Relaxed structures: amorphous SiO2/HfO2 with an oxide layer of 75% Be and 25% Nb

Each slab has the added oxide between SiO2 below and HfO2 above. Learned potentials melted, quenched and relaxed it. DFT then relaxed only its middle, for up to 12 steps.

A slab (Be6Hf24Nb2O107Si24), relaxed in r2SCAN:
163
Lattice="10.5 0 0 0 10.5 0 0 0 28" pbc="T T F"
O 0.076 7.246 5.007
O 2.615 6.814 5.183
O 7.717 6.801 5.536
O 3.907 4.44 5.588
O 1.752 9.341 5.649
O 5.443 2.107 5.674
O 6.523 4.466 5.725
O 3.986 0.092 5.833
O 5.176 6.732 5.825
Si 1.427 7.761 5.759
Si 9.23 7.217 5.936
Si 3.738 6.014 6.016
O 6.92 10.473 6.019
O 9.103 8.836 6.122
Si 5.208 3.607 6.151
Si 6.545 5.991 6.292
Si 5.449 0.635 6.353
Si 2.524 10.424 6.581
O 1.488 1.186 6.807
Si 8.323 10.082 6.79
O 9.348 0.839 6.992
O 10.342 3.313 7.021
O 9.539 5.99 6.98
O 1.266 7.563 7.375
Si 0.108 1.765 7.501
O 3.376 6.123 7.601
O 5.057 3.62 7.767
Si 10.142 4.735 7.801
O 6.45 5.825 7.943
O 5.37 0.556 7.972
O 2.964 9.984 8.099
O 7.96 9.428 8.216
O 1.083 5.178 8.412
Si 2.001 6.512 8.372
Si 5.653 4.68 8.83
Si 4.172 0.146 8.978
O 0.374 1.684 9.035
O 9.191 4.449 9.06
O 6.827 3.893 9.676
Si 8.52 9.084 9.704
O 3.38 1.301 9.884
O 2.168 6.871 9.904
O 9.277 7.635 9.922
O 4.704 5.28 10.034
O 4.919 9.7 10.025
O 9.461 10.294 10.227
Si 8.329 3.888 10.326
Si 10.142 1.259 10.386
O 7.235 8.827 10.641
O 9.081 2.446 10.663
Si 6.113 9.878 11.08
O 6.955 0.767 11.164
Si 2.539 1.136 11.303
O 0.92 1.165 11.343
Si 9.438 6.853 11.342
O 8.739 5.293 11.372
Si 1.879 6.203 11.38
Si 4.694 5.768 11.605
O 0.483 6.943 11.793
O 1.616 4.691 11.852
O 3.342 6.604 12.026
O 5.953 6.631 12.048
O 3.016 10.292 11.96
O 7.436 3.446 12.07
O 2.843 2.448 12.312
O 5.325 1.906 12.433
Si 6.949 1.887 12.371
O 5.463 9.313 12.499
O 4.702 4.458 12.614
O 8.664 7.578 12.556
Be 7.888 4.779 12.675
Be 6.074 7.893 12.855
Be 3.957 9.715 12.918
Si 4.256 2.928 12.962
O 7.589 1.378 13.723
O 10.479 2.365 13.742
Hf 1.373 3.819 13.736
O 7.807 5.53 14.015
Si 8.183 7.163 14.052
O 6.815 8.013 14.248
O 0.07 5.214 14.326
O 0.903 10.092 14.263
Be 1.985 9.01 14.423
O 3.515 9.43 14.351
O 4.124 2.937 14.551
O 1.672 7.513 14.631
O 2.796 5.119 14.664
Be 0.335 6.751 14.659
Be 2.953 6.667 14.785
Nb 0.32 1.089 15.126
O 9.383 7.236 15.112
O 5.294 0.649 15.191
O 4.481 6.933 15.17
O 1.877 2.391 15.264
Hf 4.708 4.844 15.3
Hf 5.314 9.134 15.526
Hf 7.295 1.46 15.733
O 8.676 3.247 15.721
Nb 9.056 4.976 15.859
O 9.224 0.737 16.038
Hf 3.427 1.193 16.045
O 6.139 3.354 15.98
O 6.968 9.836 16.481
O 1.477 0.525 16.799
O 7.656 5.621 16.937
O 4.038 9.702 16.943
O 0.058 5.121 16.96
O 4.301 4.768 17.168
O 4.05 2.064 17.616
O 7.033 1.662 17.818
Hf 5.674 3.133 17.896
O 2.896 7.453 18.38
Hf 7.534 10.047 18.431
O 0.401 2.567 18.48
O 8.077 8.134 18.458
Hf 0.667 0.665 18.731
O 5.479 7.3 18.717
Hf 0.408 4.459 18.787
Hf 3.959 5.914 18.828
Hf 7.396 6.4 18.836
Hf 3.96 9.041 18.817
O 9.404 10.393 19.171
O 5.834 4.702 19.256
O 2.296 4.819 19.332
O 9.096 5.051 19.337
O 5.761 9.945 19.318
O 2.312 10.128 19.332
O 0.517 0.967 20.984
O 4.008 0.966 20.984
O 7.514 0.962 20.982
O 0.52 6.214 20.965
O 4.003 6.214 20.966
O 7.513 6.208 20.963
O 0.515 3.684 21.177
O 4.015 3.685 21.177
O 7.515 3.68 21.168
O 0.518 8.938 21.167
O 4.013 8.939 21.167
O 7.515 8.934 21.16
Hf 2.265 4.802 21.456
Hf 5.766 4.796 21.451
Hf 9.265 4.795 21.451
Hf 2.265 10.058 21.465
Hf 5.765 10.052 21.459
Hf 9.267 10.052 21.46
Hf 7.515 7.46 22.547
Hf 0.515 2.215 22.571
Hf 4.015 2.215 22.571
Hf 7.515 2.213 22.567
Hf 0.517 7.462 22.552
Hf 4.013 7.463 22.552
O 2.264 0.919 22.947
O 5.765 0.917 22.937
O 9.265 0.915 22.939
O 2.264 6.169 22.93
O 5.763 6.167 22.917
O 9.266 6.165 22.919
O 2.265 3.364 22.99
O 5.768 3.361 22.989
O 9.261 3.36 22.989
O 2.265 8.612 22.983
O 5.767 8.608 22.979
O 9.264 8.605 22.977

A slab (Be6Hf24Nb2O107Si24), relaxed in r2SCAN:
163
Lattice="10.5 0 0 0 10.5 0 0 0 28" pbc="T T F"
O 3.287 2.171 5.22
O 3.533 9.895 5.164
O 1.272 0.677 5.253
O 3.229 7.18 5.513
O 9.991 2.781 5.607
O 2.45 4.68 5.73
Si 2.821 0.724 5.767
O 5.011 3.895 5.907
O 9.232 0.253 5.956
Si 0.002 1.269 6.014
O 7.404 2.807 6.063
Si 3.462 3.5 6.127
Si 3.416 8.642 6.194
Si 2.376 6.126 6.425
Si 8.826 3.444 6.534
O 8.62 5.064 6.633
O 0.836 6.633 6.587
Si 6.089 3.212 6.911
O 1.993 8.897 6.99
O 4.726 8.61 7.128
O 7.237 9.408 7.081
O 6.768 6.92 7.327
Si 8.752 9.887 7.255
O 3.221 0.674 7.373
O 9.786 8.64 7.428
Si 0.744 7.982 7.517
O 0.48 1.343 7.573
O 5.498 1.942 7.733
O 3.233 3.182 7.726
Si 7.53 5.58 7.749
Si 6.188 8.374 7.745
O 3.021 6.167 7.939
O 6.457 4.384 7.962
O 9.069 2.975 8.076
Si 3.953 1.817 8.275
O 8.807 0.345 8.575
Si 9.789 1.639 8.634
O 8.683 5.959 8.931
O 0.549 7.555 9.088
O 6.28 8.457 9.325
O 0.927 5.231 9.544
Si 2.512 5.746 9.46
Si 10.141 6.268 9.619
O 3.831 1.578 9.866
O 10.32 1.886 10.121
O 3.383 4.535 10.05
O 2.985 7.004 10.402
O 4.244 9.53 10.649
Si 5.688 8.898 10.733
Be 6.722 3.333 10.99
O 8.22 3.332 10.957
O 5.813 4.503 11.058
O 6.049 1.848 11.181
O 9.731 6.497 11.182
Be 7.093 0.737 11.304
Si 4.402 1.669 11.413
Si 9.355 2.303 11.354
Si 4.266 4.456 11.412
O 6.761 9.796 11.508
O 5.498 7.511 11.668
O 8.56 0.903 11.793
Si 3.763 7.162 11.83
O 3.867 3.036 12.078
Be 3.619 9.674 12.063
O 3.848 5.664 12.441
O 4.041 0.582 12.602
O 10.291 2.825 12.554
Si 9.035 6.704 12.598
O 8.196 8.104 12.714
O 3.155 8.356 12.673
Be 6.653 7.392 12.862
O 7.715 5.721 12.976
Nb 8.216 10.19 13.564
O 10.152 6.52 13.74
O 6.604 0.402 13.908
Si 9.928 2.621 14.122
O 9.307 1.111 14.227
O 6.035 3.869 14.21
Si 7.418 4.639 14.214
O 6.064 7.639 14.232
O 8.719 3.719 14.462
Hf 4.847 0.616 14.943
O 0.755 2.795 14.984
O 1.157 8.802 14.951
O 3.932 2.43 15.097
O 2.298 5.964 15.129
O 3.836 9.537 15.117
Be 4.888 3.673 15.22
Nb 0.826 7.04 15.151
O 8.494 9.362 15.178
O 7.269 5.701 15.544
Si 6.279 7.097 15.678
Hf 2.183 2.265 16.268
O 1.045 0.535 16.433
Hf 2.382 9.535 16.508
O 6.169 0.419 16.573
O 4.749 4.428 16.595
O 4.907 7.074 16.586
O 10.048 6.862 16.657
O 7.206 7.819 16.831
O 3.585 0.728 16.962
O 2.139 4.094 17.041
O 2.057 7.578 16.994
O 9.755 3.97 17.097
Hf 3.131 5.809 17.097
Hf 7.966 9.845 17.112
O 8.905 1.094 17.204
Hf 8.459 5.479 17.368
Be 8.749 2.665 17.673
O 7.404 3.557 17.686
Hf 5.096 0.441 18.332
Hf 0.154 0.63 18.332
O 1.509 2.168 18.33
Hf 5.644 4.157 18.403
O 1.381 9.455 18.444
Hf 0.652 4.025 18.525
O 6.844 5.914 18.546
Hf 0.506 7.571 18.453
Hf 5.73 7.669 18.475
O 9.383 9.274 18.592
O 6.654 9.52 18.648
O 1.626 5.862 18.676
O 4.173 9.179 18.772
O 4.697 2.388 18.86
O 4.319 5.88 18.854
O 9.578 2.449 19.033
O 9.561 5.923 18.968
O 5.448 0.612 20.542
O 5.449 4.109 20.542
O 5.45 7.611 20.538
O 0.2 0.602 20.556
O 0.202 4.104 20.559
O 0.201 7.606 20.559
O 2.921 0.606 20.737
O 8.174 0.615 20.749
O 2.924 4.109 20.74
O 8.176 4.112 20.747
O 2.921 7.609 20.736
O 8.178 7.614 20.748
Hf 4.041 2.359 21.023
Hf 9.292 2.362 21.043
Hf 4.04 5.861 21.023
Hf 9.293 5.862 21.043
Hf 4.04 9.359 21.021
Hf 9.292 9.365 21.041
Hf 1.459 0.605 22.136
Hf 6.7 0.614 22.131
Hf 1.461 4.106 22.138
Hf 6.702 4.113 22.13
Hf 1.46 7.607 22.138
Hf 6.702 7.614 22.127
O 0.169 2.356 22.512
O 5.411 2.365 22.499
O 0.165 5.854 22.516
O 5.409 5.866 22.497
O 0.165 9.362 22.515
O 5.409 9.363 22.495
O 2.611 2.355 22.555
O 7.852 2.365 22.565
O 2.607 5.86 22.555
O 7.849 5.864 22.56
O 2.609 9.354 22.555
O 7.849 9.365 22.561

A slab (Be6Hf24Nb2O107Si24), relaxed in r2SCAN:
163
Lattice="10.5 0 0 0 10.5 0 0 0 28" pbc="T T F"
O 6.418 1.572 5.242
O 4.098 6.416 5.243
O 6.151 4.342 5.268
O 1.29 6.825 5.287
O 8.534 3.008 5.415
O 9.166 7.465 5.387
O 7.341 9.453 5.548
O 0.769 2.7 5.814
Si 6.956 3.012 5.811
O 6.619 6.899 5.819
O 4.811 10.078 5.807
O 10.021 4.987 5.876
Si 5.498 5.743 5.875
Si 6.309 0.128 6.001
Si 10.364 6.546 6.017
Si 2.75 7.057 5.982
Si 7.791 7.989 6.102
Si 9.867 3.431 6.222
O 2.774 8.665 6.213
O 2.642 0.963 6.272
Si 3.431 10.082 6.636
Si 2.055 2.389 6.77
O 3.116 3.634 6.79
O 6.863 2.955 7.444
O 5.06 5.32 7.381
O 2.64 6.227 7.376
O 6.517 0.387 7.586
O 10.346 6.828 7.628
Si 3.524 4.917 7.734
O 8.091 8.083 7.709
O 9.66 3.035 7.797
O 3.594 10.123 8.242
O 1.585 2.335 8.328
Si 6.589 1.735 8.471
Si 9.029 7.041 8.548
O 8.13 5.674 8.722
Si 0.132 2.465 9.029
O 5.077 1.639 9.18
O 3.433 4.66 9.301
Si 4.019 0.466 9.58
O 7.671 1.602 9.661
O 0.169 0.984 9.832
O 9.602 7.869 9.798
O 5.786 5.593 10.059
O 10.443 3.562 10.215
Si 7.363 5.607 10.219
O 2.75 1.126 10.377
Si 4.177 5.616 10.391
O 3.531 7.075 10.441
O 4.379 9.682 10.599
Be 3.157 8.516 10.695
O 7.753 9.629 10.673
Si 1.363 0.404 10.837
O 7.999 4.323 10.999
Si 8.636 8.34 10.988
Si 7.574 0.74 11.078
O 1.77 9.325 11.101
O 7.679 6.982 11.158
Si 9.59 4.204 11.442
O 6.104 0.802 11.689
O 4.071 4.663 11.724
Be 5.367 10.017 11.755
O 9.935 5.684 11.939
O 8.709 1.156 12.083
O 0.78 0.706 12.369
O 9.513 8.508 12.353
Be 10.005 1.694 12.516
O 9.958 3.274 12.768
O 4.856 6.799 12.796
O 1.571 7.331 12.978
Si 4.39 5.29 13.153
O 5.278 9.276 13.154
Hf 9.067 6.738 13.437
Hf 0.89 9.205 13.389
Si 5.673 7.793 13.753
O 7.221 7.477 13.911
O 5.614 4.705 14.018
O 3.001 5.214 13.994
Si 1.749 6.223 14.107
Be 4.24 9.93 14.144
Be 9.853 4.096 14.177
O 8.296 4.873 14.298
O 2.841 9.348 14.282
O 0.31 5.482 14.434
O 10.075 7.8 14.779
O 0.333 10.273 15.033
Si 6.862 4.638 15.057
O 4.855 7.641 15.197
O 4.954 0.071 15.352
O 10.19 3.25 15.419
Be 3.205 8.236 15.378
O 2.061 7.104 15.512
O 6.562 3.244 15.827
O 6.714 5.723 16.337
Hf 0.164 6.786 16.477
Hf 10.348 0.078 16.841
O 1.332 4.908 16.854
O 3.629 8.747 16.931
O 9.021 1.583 16.968
O 3.817 1.715 17.023
O 9.348 5.295 16.998
O 1.068 1.791 17.052
Nb 0.059 3.469 17.148
O 4.225 5.107 17.128
Nb 4.956 10.414 17.133
Hf 5.238 6.955 17.165
O 9.604 8.598 17.174
Hf 5.207 3.226 17.299
O 6.312 9.057 17.462
O 6.17 1.254 17.811
O 1.398 7.037 18.199
O 1.326 10.221 18.322
Hf 2.619 5.146 18.444
Hf 7.946 5.285 18.435
Hf 2.468 1.689 18.521
Hf 7.928 1.832 18.544
Hf 8.089 8.542 18.515
O 6.72 3.637 18.569
O 6.694 6.878 18.572
Hf 2.499 8.633 18.608
O 1.449 3.461 18.814
O 9.248 3.459 18.878
O 3.925 6.962 18.932
O 3.923 3.378 19.007
O 3.888 10.404 18.951
O 8.823 10.436 18.979
O 9.152 6.894 19.08
O 2.749 1.677 20.637
O 7.999 1.677 20.64
O 2.749 5.179 20.638
O 7.999 5.178 20.64
O 2.75 8.677 20.637
O 8 8.675 20.639
O 0.027 1.674 20.84
O 5.278 1.676 20.835
O 0.027 5.173 20.838
O 5.278 5.175 20.834
O 0.028 8.674 20.837
O 5.278 8.676 20.834
Hf 4.166 3.426 21.121
Hf 9.415 3.423 21.126
Hf 4.165 6.926 21.12
Hf 9.415 6.923 21.125
Hf 4.167 10.427 21.122
Hf 9.417 10.422 21.125
Hf 1.503 1.673 22.225
Hf 6.752 1.674 22.225
Hf 1.503 5.173 22.225
Hf 6.752 5.175 22.225
Hf 1.504 8.672 22.224
Hf 6.751 8.675 22.224
O 2.798 3.425 22.593
O 5.607 3.427 22.648
O 8.048 3.426 22.599
O 0.359 6.923 22.65
O 2.799 6.926 22.596
O 5.607 6.926 22.646
O 8.048 6.926 22.599
O 0.358 10.422 22.65
O 2.8 10.425 22.594
O 5.607 10.426 22.647
O 8.049 10.424 22.597
O 0.357 3.424 22.653

A slab (Be6Hf24Nb2O107Si24), relaxed in r2SCAN:
163
Lattice="10.5 0 0 0 10.5 0 0 0 28" pbc="T T F"
O 5.259 4.156 5.242
O 2.559 4.74 5.172
O 4.433 6.752 5.186
O 10.474 4.151 5.509
Si 4.066 5.213 5.62
O 2.59 8.597 5.619
O 5.955 1.586 5.726
O 5.133 9.379 5.682
O 7.864 3.404 5.92
O 10.284 9.016 5.897
Si 4.122 8.143 6.025
Si 6.244 3.152 6.106
Si 1.242 4.993 6.124
O 0.971 6.608 6.155
O 7.634 10.082 6.183
Si 6.064 0.06 6.34
Si 1.165 8.214 6.326
Si 9.262 3.897 6.584
Si 8.955 9.348 6.822
O 3.843 5.244 7.219
O 9.126 5.378 7.226
O 8.441 7.936 7.396
O 4.256 7.725 7.623
O 5.896 3.523 7.652
O 1.379 4.453 7.675
O 5.434 0.229 7.84
O 9.848 2.943 7.798
O 1.408 8.662 7.859
O 6.817 6.023 8
O 9.446 10.3 8.036
Si 8.358 6.497 8.076
Si 3.867 6.323 8.413
Si 6.134 4.733 8.713
Si 0.545 3.571 8.773
O 3.649 1.97 8.94
O 2.362 6.41 8.956
O 0.899 1.914 9.074
Si 10.104 0.712 9.248
Si 4.925 1.038 9.2
Si 1.89 7.912 9.24
O 4.848 5.505 9.419
O 8.796 6.393 9.64
O 6.286 1.701 9.837
Be 2.397 2 9.787
O 3.275 8.507 9.85
O 7.12 4.421 9.986
O 8.88 1.334 10.116
O 0.604 4.376 10.099
O 0.517 10.357 10.241
O 0.817 7.879 10.43
O 4.366 0.17 10.48
Si 8.182 5.385 10.789
Si 7.427 1.255 10.893
Si 3.697 9.37 11.135
O 2.079 2.617 11.164
Si 0.754 9.21 11.371
O 7.065 10.256 11.44
O 9.206 4.405 11.539
O 2.281 9.565 11.944
Nb 0.486 3.849 11.974
O 7.608 6.318 11.992
O 4.894 8.745 12.05
O 7.538 2.198 12.21
Be 3.008 2.614 12.365
O 10.067 9.1 12.387
Si 6.203 9.543 12.625
O 1.195 5.27 12.664
O 4.421 2.389 12.765
O 7.249 8.509 13.368
O 1.911 2.994 13.473
Si 7.611 6.905 13.494
Si 8.205 2.154 13.703
O 5.728 0.031 13.791
O 9.428 3.243 13.787
O 8.795 0.681 13.98
O 3.446 5.923 14.25
O 9.005 7.117 14.338
Hf 9.436 9.351 14.298
Hf 5.015 1.741 14.435
O 6.56 6.057 14.377
Be 1.741 1.989 14.632
O 0.905 9.489 14.609
O 2.849 0.876 14.734
O 7 2.5 14.812
Hf 2.073 4.664 14.758
O 0.21 5.224 15.126
Be 9.952 3.796 15.199
O 4.025 3.423 15.304
Hf 4.968 5.49 15.351
Si 2.195 10.001 15.39
O 0.714 2.716 15.525
Be 9.785 6.389 15.495
O 3.35 8.878 15.644
O 9.056 9.382 16.258
O 9.078 3.88 16.628
O 2.747 4.887 16.73
O 1.639 0.032 16.817
O 5.406 1.604 16.837
O 4.8 6.975 16.762
O 5.733 4.357 16.931
O 9.744 6.741 16.994
Si 3.584 8.072 17.061
O 8.969 1.432 17.206
Hf 7.358 2.753 17.215
O 2.272 2.396 17.376
Nb 3.93 2.97 17.438
Hf 0.224 2.497 17.477
O 2.084 7.467 17.463
Be 0.335 7.584 17.863
Hf 8.873 10.071 18.032
O 3.859 9.295 18.156
O 7.031 9.442 18.204
Hf 9.158 5.373 18.436
Hf 5.562 0.207 18.536
O 0.431 4.177 18.506
Hf 2.203 5.566 18.549
O 0.134 9.021 18.53
O 7.499 4.147 18.637
Hf 5.72 5.613 18.598
Hf 1.812 10.081 18.692
O 7.076 1.532 18.899
O 3.977 4.159 18.872
O 0.516 1.159 18.988
O 3.951 1.442 18.998
O 7.408 6.62 18.961
O 0.42 6.572 19.086
O 3.934 6.645 19.077
O 2.14 0.194 20.657
O 5.638 0.195 20.657
O 9.142 0.195 20.657
O 2.138 5.446 20.655
O 5.64 5.446 20.656
O 9.141 5.445 20.654
O 2.14 2.72 20.849
O 9.137 2.721 20.849
O 2.139 7.972 20.847
O 9.139 7.971 20.849
O 5.64 2.721 20.851
O 5.64 7.972 20.85
Hf 0.388 1.606 21.139
Hf 3.889 1.605 21.14
Hf 7.388 1.606 21.14
Hf 0.388 6.856 21.137
Hf 3.889 6.857 21.138
Hf 7.389 6.857 21.138
Hf 2.14 4.192 22.238
Hf 5.64 4.192 22.239
Hf 9.139 4.192 22.238
Hf 2.14 9.441 22.239
Hf 5.64 9.442 22.24
Hf 9.141 9.442 22.24
O 0.39 0.236 22.614
O 3.889 0.236 22.615
O 7.389 0.234 22.614
O 0.388 5.486 22.612
O 3.888 5.486 22.612
O 7.391 5.485 22.611
O 0.389 3.045 22.662
O 3.889 3.045 22.665
O 7.389 3.044 22.667
O 0.39 8.294 22.663
O 3.888 8.294 22.664
O 7.39 8.293 22.666

A slab (Be6Hf24Nb2O107Si24), relaxed in r2SCAN:
163
Lattice="10.5 0 0 0 10.5 0 0 0 28" pbc="T T F"
O 8.712 0.802 5.199
O 0.924 1.578 5.314
O 3.571 0.845 5.366
O 9.361 3.34 5.441
O 3.072 6.178 5.355
O 2.744 3.464 5.455
O 8.337 8.736 5.64
O 6.132 10.405 5.597
Si 9.87 1.815 5.778
O 0.664 5.128 5.762
O 4.128 8.732 5.825
Si 2.43 1.911 5.883
O 8.807 6.131 5.85
Si 7.721 10.218 5.942
Si 2.249 4.91 6.003
Si 4.583 10.281 6.124
Si 9.651 4.77 6.184
Si 3.612 7.319 6.411
Si 8.448 7.494 6.681
O 4.711 6.505 7.289
O 9.931 1.533 7.382
O 7.008 7.413 7.374
O 2.352 7.602 7.42
O 2.51 1.845 7.51
O 2.392 4.998 7.628
O 7.852 10.403 7.555
O 4.439 0.126 7.727
O 9.295 4.494 7.757
O 9.434 7.773 7.958
O 7.606 2.42 8.051
O 6.715 4.896 8.139
Si 6.062 6.389 8.149
Si 8.604 1.15 8.236
Si 3.667 1.329 8.528
Si 7.96 3.932 8.509
Si 2.115 6.365 8.459
O 4.771 2.489 8.904
O 0.696 6.478 9.204
Si 9.967 7.474 9.428
O 9.233 0.882 9.652
O 3.132 6.293 9.714
O 5.877 6.781 9.705
O 2.794 0.881 9.862
O 8.376 3.915 10.049
O 10.328 8.931 10.052
Si 5.343 2.761 10.449
O 8.93 6.818 10.451
O 5.805 4.283 10.552
Si 9.692 10.245 10.679
O 6.5 1.681 10.88
Si 5.793 5.831 11.016
Si 2.106 0.663 11.317
Si 2.931 6.189 11.324
Be 8.802 3.728 11.444
O 0.435 0.432 11.497
O 4.191 2.673 11.593
O 8.354 10.185 11.577
O 2.342 4.695 11.695
O 4.468 6.108 11.893
O 2.144 7.413 11.933
Si 7.575 1.083 11.967
O 7.001 6.126 12.012
Si 8.598 6.386 11.976
O 1.833 2.159 12.105
O 8.767 2.261 12.145
O 2.793 10.055 12.164
O 9.307 4.936 12.346
Si 2.958 3.371 12.365
Be 2.867 8.594 12.594
O 8.971 7.441 13.114
O 6.858 0.631 13.315
Nb 0.012 1.85 13.349
O 3.947 8.214 13.638
O 3.11 3.476 13.959
Be 9.531 4.854 14.016
O 9.507 0.579 14.132
O 10.24 3.403 14.16
O 4.552 1.12 14.328
O 1.413 1.056 14.566
Si 6.13 1.11 14.67
O 8.099 5.196 14.677
O 6.617 2.642 14.888
O 1.276 8.327 14.899
O 10.459 5.937 15.037
Nb 4.572 7.18 14.955
Hf 8.329 7.309 15.033
O 6.391 7.604 15.003
Be 3.487 4.561 15.145
O 5.003 5.207 15.13
O 2.641 5.968 15.071
Hf 3.113 1.725 15.417
Hf 0.186 9.925 15.38
Si 1.304 6.814 15.462
Hf 6.722 4.282 15.829
O 9.072 8.97 15.793
O 6.41 0.254 16.006
O 3.448 3.468 16.396
O 3.799 7.869 16.468
O 3.704 0.486 16.881
O 8.502 6.59 16.977
O 8.43 3.907 17.053
O 1.003 6.88 17.118
O 0.337 0.12 17.194
O 0.728 3.52 17.18
Hf 10.141 5.102 17.177
O 5.905 3.589 17.655
Hf 6.046 0.128 17.948
O 5.89 7.165 17.974
Be 0.808 2.453 18.246
Be 0.864 8.062 18.258
O 7.537 1.38 18.449
Hf 3.936 3.403 18.351
Hf 4.008 7.329 18.379
O 7.508 9.3 18.425
Hf 9.209 0.035 18.497
O 2.251 2.014 18.648
O 2.222 8.699 18.587
Hf 2.923 0.092 18.674
Hf 7.72 7.116 18.7
Hf 7.676 3.504 18.81
O 4.008 5.331 18.819
O 4.818 1.583 19.016
O 10.085 1.84 19.047
O 10.105 8.715 18.981
O 4.712 9.271 18.951
O 9.99 5.379 19.057
O 7.182 5.316 19.323
O 3.558 3.582 20.648
O 8.812 3.6 20.648
O 8.815 7.099 20.646
O 3.557 0.094 20.657
O 8.809 0.088 20.656
O 3.563 7.071 20.654
O 0.835 3.593 20.85
O 6.087 3.591 20.836
O 0.842 7.094 20.846
O 6.088 7.087 20.837
O 0.836 0.09 20.862
O 6.082 0.092 20.852
Hf 4.966 1.842 21.138
Hf 10.223 1.843 21.14
Hf 4.967 5.337 21.132
Hf 10.222 5.345 21.133
Hf 4.974 8.836 21.135
Hf 10.222 8.84 21.145
Hf 2.307 0.089 22.245
Hf 7.554 0.092 22.236
Hf 2.306 3.589 22.237
Hf 7.551 3.595 22.228
Hf 2.306 7.085 22.239
Hf 7.556 7.09 22.228
O 3.597 1.842 22.614
O 8.842 1.849 22.602
O 3.596 5.328 22.608
O 8.843 5.349 22.599
O 3.598 8.832 22.602
O 8.846 8.841 22.612
O 1.156 1.843 22.67
O 6.404 1.848 22.661
O 1.153 5.343 22.666
O 6.401 5.341 22.657
O 1.158 8.835 22.676
O 6.407 8.838 22.66

A slab (Be6Hf24Nb2O107Si24), relaxed in r2SCAN:
163
Lattice="10.5 0 0 0 10.5 0 0 0 28" pbc="T T F"
O 4.519 5.859 5.126
O 4.384 8.617 5.228
O 6.736 7.377 5.265
O 4.951 3.143 5.461
O 8.844 5.83 5.603
Si 5.155 7.275 5.649
O 5.227 0.574 5.663
O 8.979 3.137 5.802
O 2.621 10.382 5.915
O 0.638 4.596 6.06
Si 4.517 4.554 6.117
Si 4.161 9.939 6.134
Si 8.043 7.101 6.2
O 8.569 0.456 6.309
Si 9.541 4.578 6.319
O 9.036 8.365 6.262
O 1.422 2.11 6.37
Si 5.426 1.963 6.478
Si 8.461 1.982 6.824
O 3.075 4.313 6.81
Si 1.624 3.633 6.924
Si 1.598 0.597 6.95
O 6.899 2.22 7.043
Si 9.264 9.726 7.098
O 0.322 10.137 7.143
O 5.689 4.797 7.224
O 5.017 7.252 7.275
O 7.51 6.721 7.697
O 4.508 1.939 7.832
O 4.37 9.854 7.774
O 9.303 4.631 7.952
Si 6.006 6.187 7.996
O 9.339 2.092 8.205
O 2.257 0.732 8.429
O 1.1 3.578 8.477
Si 3.866 0.668 8.615
O 8.564 9.489 8.566
Si 10.008 3.449 8.837
O 6.862 0.872 9.526
O 5.928 5.845 9.572
Si 8.109 10.433 9.816
O 4.092 0.87 10.238
O 9.923 3.207 10.428
O 9.405 0.614 10.517
Be 5.99 1.654 10.527
O 9.667 7.535 10.547
O 1.429 1.467 10.742
O 5.854 3.275 10.678
Si 5.397 4.898 10.794
O 3.838 5.359 10.942
Si 10.391 1.765 11.062
O 1.735 6.802 11.072
O 7.596 9.388 11.084
Be 8.366 7.917 11.218
Si 2.888 1.212 11.427
Si 0.332 7.401 11.617
Si 2.971 6.267 11.96
O 6.497 1.155 12.057
O 3.37 2.59 12.085
O 5.995 5.148 12.252
O 7.936 7.134 12.398
O 0.543 8.761 12.396
O 2.731 10.48 12.445
Si 6.93 10.117 12.488
O 8.463 4.42 12.601
O 10.238 1.811 12.681
Hf 6.793 3.331 12.701
O 3.647 7.576 12.696
O 10.414 6.173 12.794
O 5.737 9.192 13.026
Be 1.553 9.642 12.988
O 2.389 5.22 13.117
Si 8.731 5.929 13.054
O 8.155 10.234 13.571
Be 0.916 5.257 13.694
Si 4.63 8.278 13.825
Hf 3.503 3.455 13.876
O 5.397 3.289 14.038
Nb 9.22 1.228 14.156
O 7.976 2.484 14.342
O 1.398 9.911 14.548
O 3.085 1.701 14.64
O 8.619 6.015 14.652
O 5.141 7.11 14.757
O 0.601 4.414 14.93
O 3.916 9.442 14.865
Si 2.789 0.174 14.972
O 3.808 4.803 15.518
Be 5.037 5.833 15.521
O 10.321 1.116 15.612
Si 8.931 6.832 15.997
O 10.238 7.8 16.004
O 7.726 7.81 16.326
Hf 0.415 9.633 16.524
O 2.486 0.268 16.616
Hf 0.232 4.002 16.781
O 5.917 5.465 16.845
O 5.573 0.113 17.089
O 2.076 2.97 17.105
O 8.976 5.495 17.051
O 8.958 10.195 17.124
O 8.893 2.942 17.213
O 2.048 8.382 17.215
O 5.653 3.021 17.284
O 5.424 8.125 17.344
Hf 3.818 4.033 17.368
Hf 7.177 9.316 17.468
Hf 3.853 9.382 17.509
Nb 7.328 4.193 17.652
O 1.188 5.411 17.71
O 0.493 0.239 18.361
O 3.759 5.651 18.491
Hf 9.128 1.324 18.565
Hf 5.583 1.439 18.645
Hf 2.029 1.545 18.594
Hf 5.527 6.654 18.62
Hf 1.89 6.961 18.609
O 3.745 0.31 18.898
O 7.317 0.317 18.949
O 0.273 2.685 19.077
O 3.799 2.809 19.093
O 7.316 2.787 19.103
O 7.097 5.311 19.05
O 0.045 7.787 19.086
O 7.544 7.975 19.055
O 3.744 8.055 19.141
Be 9.039 7.378 19.273
O 2.024 6.857 20.739
O 5.518 6.852 20.743
O 9.016 6.853 20.74
O 2.028 1.601 20.764
O 5.52 1.598 20.765
O 9.015 1.598 20.766
O 2.025 4.127 20.949
O 2.027 9.384 20.937
O 5.529 9.382 20.94
O 9.024 9.382 20.938
O 5.52 4.125 20.959
O 9.021 4.124 20.955
Hf 0.273 3.012 21.247
Hf 0.275 8.267 21.218
Hf 3.776 8.264 21.219
Hf 7.275 8.264 21.222
Hf 3.772 3.009 21.251
Hf 7.269 3.011 21.253
Hf 2.028 0.343 22.341
Hf 5.527 0.343 22.344
Hf 9.025 0.342 22.343
Hf 2.024 5.605 22.328
Hf 5.52 5.605 22.335
Hf 9.022 5.605 22.33
O 0.274 1.638 22.717
O 3.774 1.637 22.726
O 7.269 1.639 22.727
O 0.271 6.897 22.689
O 3.77 6.897 22.697
O 7.269 6.897 22.698
O 0.274 4.457 22.764
O 3.769 4.455 22.772
O 7.272 4.457 22.77
O 0.276 9.695 22.756
O 3.778 9.693 22.756
O 7.279 9.694 22.761
